Relaxed crystal structures

BaAl2Si2O8 (P-3), relaxed in r2SCAN+rVV10:
{"group": "P-3", "cell": {"a": 5.286, "c": 7.778}, "sites": [["Ba", "1a", 0, 0, 0], ["Al", "2d", "1/3", "2/3", 0.294], ["Si", "2d", "1/3", "2/3", 0.7169], ["O", "2d", "1/3", "2/3", 0.5129], ["O", "6g", 0.437, 0.0112, 0.2059]]}

BaSi6N8 (Imm2), relaxed in r2SCAN+rVV10:
{"group": "Imm2", "cell": {"a": 7.919, "b": 9.339, "c": 4.834}, "sites": [["Ba", "2b", 0, 0.5, 0.35], ["Si", "8e", 0.2014, 0.1607, 0.3638], ["Si", "4d", 0, -0.1282, 0.8689], ["N", "8e", 0.1798, 0.2012, 0.7156], ["N", "4c", 0.2859, 0, 0.3066], ["N", "4d", 0, 0.1822, 0.214]]}

BaSi(PO4)2 (C2/m), relaxed in r2SCAN+rVV10:
{"group": "C2/m", "cell": {"a": 7.83, "b": 4.973, "c": 7.609, "beta": 95.16}, "sites": [["Ba", "2c", 0, 0, 0.5], ["Si", "2a", 0, 0, 0], ["P", "4i", 0.3683, 0, 0.1913], ["O", "4i", 0.2196, 0, 0.0489], ["O", "4i", 0.3211, 0, 0.38], ["O", "8j", 0.4806, 0.2521, 0.1668]]}

BaB2C2 (I4/mcm), relaxed in r2SCAN+rVV10:
{"group": "I4/mcm", "cell": {"a": 5.419, "c": 8.987}, "sites": [["Ba", "4a", 0, 0, 0.25], ["B", "8h", 0.3598, 0.8598, 0], ["C", "8h", 0.1576, 0.6576, 0]]}

NaBaB11C (Imm2), relaxed in r2SCAN+rVV10:
{"group": "Imm2", "cell": {"a": 5.959, "b": 5.944, "c": 8.171}, "sites": [["Ba", "2b", 0, 0.5, 0.25], ["Na", "2b", 0, 0.5, 0.7533], ["C", "2a", 0, 0, 0.1441], ["B", "2a", 0, 0, 0.8528], ["B", "2a", 0, 0, 0.3441], ["B", "2a", 0, 0, 0.647], ["B", "8e", 0.1467, 0.1471, 0.002], ["B", "8e", 0.1484, 0.1486, 0.4991]]}

BaB2C4 (Cmcm), relaxed in r2SCAN+rVV10:
{"group": "Cmcm", "cell": {"a": 7.934, "b": 4.568, "c": 10.295}, "sites": [["Ba", "4a", 0, 0, 0], ["C", "4c", 0, 0.2723, 0.25], ["C", "4c", 0, 0.5906, 0.25], ["C", "8g", 0.1595, 0.1112, 0.25], ["B", "8g", 0.1678, 0.7689, 0.25]]}

NaBaB11C (P4mm), relaxed in r2SCAN+rVV10:
{"group": "P4mm", "cell": {"a": 4.208, "c": 8.146}, "sites": [["Na", "1b", 0.5, 0.5, 0.245], ["Ba", "1b", 0.5, 0.5, 0.7163], ["C", "1a", 0, 0, 0.1234], ["B", "1a", 0, 0, 0.8318], ["B", "1a", 0, 0, 0.3161], ["B", "1a", 0, 0, 0.617], ["B", "4e", 0.2946, 0, -0.0119], ["B", "4e", 0.2968, 0, 0.4637]]}
